Relaxed crystal structures

FeSn2Ge (Cmcm), relaxed in r2SCAN:
{"group": "Cmcm", "cell": {"a": 4.159, "b": 6.791, "c": 12.141}, "sites": [["Fe", "4c", 0, 0.0039, 0.25], ["Sn", "8f", 0, 0.3144, 0.5968], ["Ge", "4c", 0, 0.3486, 0.25]]}

FeSn2Ge (Cmce), relaxed in r2SCAN:
{"group": "Cmce", "cell": {"a": 17.378, "b": 6.171, "c": 6.17}, "sites": [["Fe", "8d", 0.0677, 0, 0], ["Ge", "8f", 0, 0.1504, 0.35], ["Sn", "16g", 0.1627, 0.2478, 0.2493]]}

FeSn2Ge (P-3m1), relaxed in r2SCAN:
{"group": "P-3m1", "cell": {"a": 4.851, "c": 91.221}, "sites": [["Fe", "6i", 0.5001, 0.4999, 0.0226], ["Fe", "6i", 0.4997, 0.5003, 0.0679], ["Fe", "6i", 0.4999, 0.5001, 0.1132], ["Ge", "2c", 0, 0, 0.0226], ["Ge", "2c", 0, 0, 0.0678], ["Ge", "2c", 0, 0, 0.1139], ["Ge", "2d", "1/3", "2/3", 0], ["Ge", "2d", "1/3", "2/3", 0.0452], ["Ge", "2d", "2/3", "1/3", 0.0453], ["Ge", "2d", "1/3", "2/3", 0.0904], ["Ge", "2d", "2/3", "1/3", 0.0907], ["Ge", "2d", "1/3", "2/3", 0.1366], ["Sn", "2d", "2/3", "1/3", 0.1396], ["Sn", "2d", "2/3", "1/3", 0.1711], ["Sn", "2c", 0, 0, 0.1799], ["Sn", "2c", 0, 0, 0.2113], ["Sn", "2d", "1/3", "2/3", 0.2206], ["Sn", "2d", "1/3", "2/3", 0.2519], ["Sn", "2d", "2/3", "1/3", 0.2611], ["Sn", "2d", "2/3", "1/3", 0.2925], ["Sn", "2c", 0, 0, 0.3017], ["Sn", "2c", 0, 0, 0.333], ["Sn", "2d", "1/3", "2/3", 0.3423], ["Sn", "2d", "1/3", "2/3", 0.3736], ["Sn", "2d", "2/3", "1/3", 0.3829], ["Sn", "2d", "2/3", "1/3", 0.4142], ["Sn", "2c", 0, 0, 0.4234], ["Sn", "2c", 0, 0, 0.4548], ["Sn", "2d", "1/3", "2/3", 0.464], ["Sn", "2d", "1/3", "2/3", 0.4954]]}

FeSn2Ge (Cmcm), relaxed in r2SCAN:
{"group": "Cmcm", "cell": {"a": 4.42, "b": 204.02, "c": 4.439}, "sites": [["Sn", "4c", 0, 0.0042, 0.25], ["Sn", "4c", 0.5, 0.0126, 0.25], ["Sn", "4c", 0.5, 0.021, 0.75], ["Sn", "4c", 0, 0.0294, 0.75], ["Sn", "4c", 0, 0.0377, 0.25], ["Sn", "4c", 0.5, 0.0462, 0.25], ["Sn", "4c", 0.5, 0.0545, 0.75], ["Sn", "4c", 0, 0.0629, 0.75], ["Sn", "4c", 0, 0.0713, 0.25], ["Sn", "4c", 0.5, 0.0797, 0.25], ["Sn", "4c", 0.5, 0.0881, 0.75], ["Sn", "4c", 0, 0.0965, 0.75], ["Sn", "4c", 0, 0.1049, 0.25], ["Sn", "4c", 0.5, 0.1133, 0.25], ["Sn", "4c", 0.5, 0.1217, 0.75], ["Ge", "4c", 0, 0.129, 0.75], ["Sn", "4c", 0, 0.1364, 0.25], ["Ge", "4c", 0.5, 0.1438, 0.25], ["Sn", "4c", 0.5, 0.1512, 0.75], ["Ge", "4c", 0, 0.1585, 0.75], ["Sn", "4c", 0, 0.1659, 0.25], ["Ge", "4c", 0.5, 0.1733, 0.25], ["Sn", "4c", 0.5, 0.1807, 0.75], ["Ge", "4c", 0, 0.1882, 0.75], ["Sn", "4c", 0, 0.1959, 0.25], ["Ge", "4c", 0.5, 0.205, 0.25], ["Ge", "4c", 0, 0.2057, 0.75], ["Fe", "4c", 0, 0.2121, 0.25], ["Fe", "4c", 0.5, 0.2115, 0.75], ["Fe", "4c", 0.5, 0.218, 0.25], ["Ge", "4c", 0, 0.2186, 0.75], ["Fe", "4c", 0, 0.2245, 0.25], ["Fe", "4c", 0.5, 0.2245, 0.75], ["Ge", "4c", 0.5, 0.2309, 0.25], ["Fe", "4c", 0, 0.231, 0.75], ["Fe", "4c", 0, 0.2373, 0.25], ["Fe", "4c", 0.5, 0.2373, 0.75], ["Fe", "4c", 0.5, 0.2436, 0.25], ["Ge", "4c", 0, 0.2437, 0.75], ["Fe", "4c", 0, 0.25, 0.25]]}

FeSn2Ge (P42/mnm), relaxed in r2SCAN:
{"group": "P4_2/mnm", "cell": {"a": 6.474, "c": 8.028}, "sites": [["Fe", "4f", 0.3392, 0.3392, 0], ["Ge", "4c", 0, 0.5, 0], ["Sn", "8j", 0.1687, 0.1687, 0.269]]}

FeSn2Ge (P-3m1), relaxed in r2SCAN:
{"group": "P-3m1", "cell": {"a": 4.865, "c": 90.145}, "sites": [["Fe", "6i", 0.5, 0.5, 0.0229], ["Fe", "6i", 0.4998, 0.5002, 0.0687], ["Fe", "6i", 0.4997, 0.5003, 0.1145], ["Ge", "2c", 0, 0, 0.0229], ["Ge", "2c", 0, 0, 0.0686], ["Ge", "2c", 0, 0, 0.1152], ["Ge", "2d", "1/3", "2/3", 0], ["Ge", "2d", "1/3", "2/3", 0.0458], ["Ge", "2d", "2/3", "1/3", 0.0458], ["Ge", "2d", "1/3", "2/3", 0.0916], ["Ge", "2d", "2/3", "1/3", 0.0916], ["Sn", "2d", "1/3", "2/3", 0.1412], ["Ge", "2d", "2/3", "1/3", 0.1377], ["Sn", "2d", "2/3", "1/3", 0.1679], ["Sn", "2c", 0, 0, 0.1765], ["Sn", "2c", 0, 0, 0.2083], ["Sn", "2d", "1/3", "2/3", 0.2177], ["Sn", "2d", "1/3", "2/3", 0.2494], ["Sn", "2d", "2/3", "1/3", 0.2587], ["Sn", "2d", "2/3", "1/3", 0.2904], ["Sn", "2c", 0, 0, 0.2997], ["Sn", "2c", 0, 0, 0.3314], ["Sn", "2d", "1/3", "2/3", 0.3406], ["Sn", "2d", "1/3", "2/3", 0.3724], ["Sn", "2d", "2/3", "1/3", 0.3816], ["Sn", "2d", "2/3", "1/3", 0.4134], ["Sn", "2c", 0, 0, 0.4226], ["Sn", "2c", 0, 0, 0.4544], ["Sn", "2d", "1/3", "2/3", 0.4636], ["Sn", "2d", "1/3", "2/3", 0.4954]]}

FeSn2Ge (P3), relaxed in r2SCAN:
{"group": "P3", "cell": {"a": 4.491, "c": 111.839}, "sites": [["Ge", "1b", "1/3", "2/3", -0.0012], ["Ge", "1c", "2/3", "1/3", 0], ["Fe", "3d", 0.3368, -0.0075, 0.0181], ["Ge", "1a", 0, 0, 0.0371], ["Fe", "1b", "1/3", "2/3", 0.0377], ["Fe", "1c", "2/3", "1/3", 0.0369], ["Fe", "3d", 0.3424, 0.0077, 0.0564], ["Ge", "1a", 0, 0, 0.0755], ["Fe", "1b", "1/3", "2/3", 0.0747], ["Fe", "1c", "2/3", "1/3", 0.0764], ["Fe", "3d", 0.332, -0.01, 0.0946], ["Ge", "1a", 0, 0, 0.1138], ["Fe", "1b", "1/3", "2/3", 0.1147], ["Fe", "1c", "2/3", "1/3", 0.1124], ["Fe", "3d", 0.3404, 0.0061, 0.1327], ["Fe", "1a", 0, 0, 0.1499], ["Ge", "1b", "1/3", "2/3", 0.1514], ["Ge", "1c", "2/3", "1/3", 0.1541], ["Sn", "1c", "2/3", "1/3", 0.1784], ["Ge", "1b", "1/3", "2/3", 0.1854], ["Sn", "1b", "1/3", "2/3", 0.2093], ["Ge", "1a", 0, 0, 0.2166], ["Sn", "1a", 0, 0, 0.2404], ["Ge", "1c", "2/3", "1/3", 0.2477], ["Sn", "1c", "2/3", "1/3", 0.2715], ["Ge", "1b", "1/3", "2/3", 0.2788], ["Sn", "1b", "1/3", "2/3", 0.3026], ["Ge", "1a", 0, 0, 0.3099], ["Sn", "1a", 0, 0, 0.3337], ["Ge", "1c", "2/3", "1/3", 0.341], ["Sn", "1c", "2/3", "1/3", 0.3648], ["Sn", "1b", "1/3", "2/3", 0.374], ["Sn", "1b", "1/3", "2/3", 0.3992], ["Sn", "1a", 0, 0, 0.4085], ["Sn", "1a", 0, 0, 0.4338], ["Sn", "1c", "2/3", "1/3", 0.443], ["Sn", "1c", "2/3", "1/3", 0.4683], ["Sn", "1b", "1/3", "2/3", 0.4775], ["Sn", "1b", "1/3", "2/3", 0.5028], ["Sn", "1a", 0, 0, 0.512], ["Sn", "1a", 0, 0, 0.5373], ["Sn", "1c", "2/3", "1/3", 0.5465], ["Sn", "1c", "2/3", "1/3", 0.5718], ["Sn", "1b", "1/3", "2/3", 0.581], ["Sn", "1b", "1/3", "2/3", 0.6063], ["Sn", "1a", 0, 0, 0.6154], ["Sn", "1a", 0, 0, 0.6408], ["Sn", "1c", "2/3", "1/3", 0.6499], ["Sn", "1c", "2/3", "1/3", 0.6752], ["Sn", "1b", "1/3", "2/3", 0.6844], ["Sn", "1b", "1/3", "2/3", 0.7097], ["Sn", "1a", 0, 0, 0.7189], ["Sn", "1a", 0, 0, 0.7442], ["Sn", "1c", "2/3", "1/3", 0.7535], ["Sn", "1c", "2/3", "1/3", 0.7787], ["Sn", "1b", "1/3", "2/3", 0.7879], ["Ge", "1b", "1/3", "2/3", 0.8117], ["Sn", "1a", 0, 0, 0.819], ["Ge", "1a", 0, 0, 0.8428], ["Sn", "1c", "2/3", "1/3", 0.8501], ["Ge", "1c", "2/3", "1/3", 0.8739], ["Sn", "1b", "1/3", "2/3", 0.8812], ["Ge", "1b", "1/3", "2/3", 0.905], ["Sn", "1a", 0, 0, 0.9122], ["Ge", "1a", 0, 0, 0.9361], ["Sn", "1c", "2/3", "1/3", 0.9434], ["Ge", "1c", "2/3", "1/3", 0.9673], ["Sn", "1b", "1/3", "2/3", 0.9744]]}

FeSn2Ge (P-3m1), relaxed in r2SCAN:
{"group": "P-3m1", "cell": {"a": 4.854, "c": 60.731}, "sites": [["Fe", "6i", 0.4997, 0.5003, 0.0341], ["Fe", "6i", 0.4999, 0.5001, 0.102], ["Sn", "2c", 0, 0, 0.2021], ["Sn", "2c", 0, 0, 0.2493], ["Sn", "2c", 0, 0, 0.3851], ["Sn", "2c", 0, 0, 0.4321], ["Sn", "2d", "1/3", "2/3", 0.2632], ["Sn", "2d", "1/3", "2/3", 0.3103], ["Sn", "2d", "1/3", "2/3", 0.446], ["Sn", "2d", "1/3", "2/3", 0.4931], ["Sn", "2d", "1/3", "2/3", 0.6288], ["Sn", "2d", "1/3", "2/3", 0.6759], ["Sn", "2d", "1/3", "2/3", 0.8111], ["Sn", "2d", "1/3", "2/3", 0.8584], ["Ge", "2c", 0, 0, 0.0339], ["Ge", "2c", 0, 0, 0.1031], ["Ge", "2d", "1/3", "2/3", 0.0678], ["Ge", "2d", "1/3", "2/3", 0.1372], ["Ge", "2d", "1/3", "2/3", 0.9317], ["Ge", "2d", "1/3", "2/3", 0.9998]]}
